Relaxed structures: Sc3Ir2CoSn3

In Sc3Ir2CoSn3, one Sc atom in 9 was replaced by Ti, Zr or Nb. All runs used one cell of 27 atoms, in which the atoms and the lattice relaxed.

Sc3Ir2CoSn3 (P-62m), spin-polarized, relaxed in r2SCAN:
{"group": "P-62m", "cell": {"a": 7.561, "c": 3.279}, "sites": [["Co", "1a", 0, 0, 0], ["Ir", "2d", "1/3", "2/3", 0.5], ["Sc", "3f", 0, 0.3941, 0], ["Sn", "3g", 0, 0.7306, 0.5]]}

Sc3Ir2CoSn3 (P-62m), spin-polarized, relaxed in PBEsol:
{"group": "P-62m", "cell": {"a": 7.492, "c": 3.266}, "sites": [["Co", "1a", 0, 0, 0], ["Ir", "2d", "1/3", "2/3", 0.5], ["Sc", "3f", 0, 0.6048, 0], ["Sn", "3g", 0, 0.2666, 0.5]]}

Sc3Ir2CoSn3 (P-62m), spin-polarized, relaxed in HSE06:
{"group": "P-62m", "cell": {"a": 7.562, "c": 3.275}, "sites": [["Co", "1a", 0, 0, 0], ["Ir", "2d", "1/3", "2/3", 0.5], ["Sc", "3f", 0, 0.3943, 0], ["Sn", "3g", 0, 0.7287, 0.5]]}

Ti substituting for Sc in Sc3Ir2CoSn3 (P-62m), 1 in 9, spin-polarized, relaxed in r2SCAN:
{"group": "Amm2", "cell": {"a": 9.77, "b": 13.051, "c": 7.556}, "sites": [["Co", "2a", 0, 0, 0.0096], ["Co", "4c", 0.3317, 0, 0.999], ["Ir", "4e", 0.5, 0.1666, 0.4995], ["Ir", "8f", 0.1609, 0.1629, 0.4975], ["Sc", "4c", 0.3319, 0, 0.3931], ["Sc", "4d", 0, 0.1965, 0.8062], ["Sc", "8f", 0.3329, 0.1966, 0.8025], ["Sn", "2b", 0.5, 0, 0.7297], ["Sn", "4c", 0.1628, 0, 0.7311], ["Sn", "4e", 0.5, 0.1346, 0.1342], ["Sn", "8f", 0.1663, 0.1357, 0.1353], ["Ti", "2a", 0, 0, 0.3932]]}

Ti substituting for Sc in Sc3Ir2CoSn3 (P-62m), 1 in 9, spin-polarized, relaxed in PBEsol:
{"group": "Amm2", "cell": {"a": 9.746, "b": 12.922, "c": 7.49}, "sites": [["Co", "2a", 0, 0, 0.0092], ["Co", "4c", 0.3299, 0, 0.9984], ["Ir", "4e", 0.5, 0.1665, 0.4994], ["Ir", "8f", 0.1606, 0.163, 0.4977], ["Sc", "4c", 0.332, 0, 0.3951], ["Sc", "4d", 0, 0.197, 0.8061], ["Sc", "8f", 0.3329, 0.1976, 0.8015], ["Sn", "2b", 0.5, 0, 0.734], ["Sn", "4c", 0.1626, 0, 0.7337], ["Sn", "4e", 0.5, 0.1324, 0.1319], ["Sn", "8f", 0.1661, 0.1343, 0.1343], ["Ti", "2a", 0, 0, 0.3938]]}

Ti substituting for Sc in Sc3Ir2CoSn3 (P-62m), 1 in 9, spin-polarized, relaxed in HSE06:
{"group": "Amm2", "cell": {"a": 9.743, "b": 13.04, "c": 7.543}, "sites": [["Co", "2a", 0, 0, 0.0108], ["Co", "4c", 0.3306, 0, 0.9991], ["Ir", "4e", 0.5, 0.1665, 0.4993], ["Ir", "8f", 0.1613, 0.1632, 0.4979], ["Sc", "4c", 0.3318, 0, 0.3936], ["Sc", "4d", 0, 0.1962, 0.8061], ["Sc", "8f", 0.3329, 0.1969, 0.8016], ["Sn", "2b", 0.5, 0, 0.7302], ["Sn", "4c", 0.1628, 0, 0.7307], ["Sn", "4e", 0.5, 0.1345, 0.1338], ["Sn", "8f", 0.1665, 0.1358, 0.1349], ["Ti", "2a", 0, 0, 0.3963]]}

Zr substituting for Sc in Sc3Ir2CoSn3 (P-62m), 1 in 9, spin-polarized, relaxed in r2SCAN:
{"group": "Amm2", "cell": {"a": 9.834, "b": 13.11, "c": 7.565}, "sites": [["Co", "2a", 0, 0, 0.0087], ["Co", "4c", 0.3334, 0, 0.9999], ["Ir", "4e", 0.5, 0.1666, 0.4999], ["Ir", "8f", 0.1656, 0.1652, 0.4988], ["Sc", "4c", 0.3346, 0, 0.3939], ["Sc", "4d", 0, 0.1969, 0.8039], ["Sc", "8f", 0.334, 0.1966, 0.8027], ["Sn", "2b", 0.5, 0, 0.7302], ["Sn", "4c", 0.166, 0, 0.7334], ["Sn", "4e", 0.5, 0.135, 0.1346], ["Sn", "8f", 0.1685, 0.1362, 0.1332], ["Zr", "2a", 0, 0, 0.391]]}

Zr substituting for Sc in Sc3Ir2CoSn3 (P-62m), 1 in 9, spin-polarized, relaxed in PBEsol:
{"group": "Amm2", "cell": {"a": 9.827, "b": 12.975, "c": 7.488}, "sites": [["Co", "2a", 0, 0, 0.0091], ["Co", "4c", 0.3353, 0, 0.9996], ["Ir", "4e", 0.5, 0.1666, 0.4998], ["Ir", "8f", 0.1657, 0.1651, 0.499], ["Sc", "4c", 0.3346, 0, 0.3955], ["Sc", "4d", 0, 0.1981, 0.8029], ["Sc", "8f", 0.3338, 0.1973, 0.8015], ["Sn", "2b", 0.5, 0, 0.7329], ["Sn", "4c", 0.166, 0, 0.7376], ["Sn", "4e", 0.5, 0.1337, 0.1331], ["Sn", "8f", 0.1688, 0.1341, 0.1313], ["Zr", "2a", 0, 0, 0.3934]]}

Zr substituting for Sc in Sc3Ir2CoSn3 (P-62m), 1 in 9, spin-polarized, relaxed in HSE06:
{"group": "Amm2", "cell": {"a": 9.804, "b": 13.084, "c": 7.55}, "sites": [["Co", "2a", 0, 0, 0.0083], ["Co", "4c", 0.333, 0, 0.9998], ["Ir", "4e", 0.5, 0.1666, 0.4999], ["Ir", "8f", 0.1655, 0.1652, 0.4989], ["Sc", "4c", 0.3345, 0, 0.3947], ["Sc", "4d", 0, 0.1971, 0.8034], ["Sc", "8f", 0.3338, 0.197, 0.8024], ["Sn", "2b", 0.5, 0, 0.7309], ["Sn", "4c", 0.1659, 0, 0.7337], ["Sn", "4e", 0.5, 0.1345, 0.1343], ["Sn", "8f", 0.1682, 0.1357, 0.1331], ["Zr", "2a", 0, 0, 0.3917]]}

Nb substituting for Sc in Sc3Ir2CoSn3 (P-62m), 1 in 9, spin-polarized, relaxed in r2SCAN:
{"group": "Amm2", "cell": {"a": 9.831, "b": 13.046, "c": 7.531}, "sites": [["Co", "2a", 0, 0, 0.0204], ["Co", "4c", 0.3381, 0, 0.999], ["Ir", "4e", 0.5, 0.1665, 0.4998], ["Ir", "8f", 0.1604, 0.1618, 0.4972], ["Nb", "2a", 0, 0, 0.3858], ["Sc", "4c", 0.3335, 0, 0.3931], ["Sc", "4d", 0, 0.1975, 0.8059], ["Sc", "8f", 0.3339, 0.196, 0.8022], ["Sn", "2b", 0.5, 0, 0.7285], ["Sn", "4c", 0.1623, 0, 0.737], ["Sn", "4e", 0.5, 0.1354, 0.1349], ["Sn", "8f", 0.1693, 0.1356, 0.1321]]}

Nb substituting for Sc in Sc3Ir2CoSn3 (P-62m), 1 in 9, spin-polarized, relaxed in PBEsol:
{"group": "Amm2", "cell": {"a": 9.777, "b": 12.942, "c": 7.476}, "sites": [["Co", "2a", 0, 0, 0.0189], ["Co", "4c", 0.333, 0, 0.9985], ["Ir", "4e", 0.5, 0.1665, 0.4998], ["Ir", "8f", 0.1603, 0.1622, 0.4974], ["Nb", "2a", 0, 0, 0.3861], ["Sc", "4c", 0.3332, 0, 0.395], ["Sc", "4d", 0, 0.1977, 0.8059], ["Sc", "8f", 0.3336, 0.1968, 0.8015], ["Sn", "2b", 0.5, 0, 0.733], ["Sn", "4c", 0.1618, 0, 0.7374], ["Sn", "4e", 0.5, 0.1331, 0.1327], ["Sn", "8f", 0.169, 0.1352, 0.132]]}

Nb substituting for Sc in Sc3Ir2CoSn3 (P-62m), 1 in 9, spin-polarized, relaxed in HSE06 (doubtful):
{"group": "Amm2", "cell": {"a": 9.745, "b": 13.058, "c": 7.542}, "sites": [["Co", "2a", 0, 0, 0.0169], ["Co", "4c", 0.3318, 0, 0.999], ["Ir", "4e", 0.5, 0.1667, 0.4999], ["Ir", "8f", 0.1609, 0.1624, 0.4977], ["Nb", "2a", 0, 0, 0.3893], ["Sc", "4c", 0.3339, 0, 0.3917], ["Sc", "4d", 0, 0.1964, 0.8055], ["Sc", "8f", 0.3341, 0.1958, 0.8029], ["Sn", "2b", 0.5, 0, 0.7284], ["Sn", "4c", 0.1628, 0, 0.7329], ["Sn", "4e", 0.5, 0.1353, 0.1348], ["Sn", "8f", 0.1684, 0.1365, 0.1339]]}
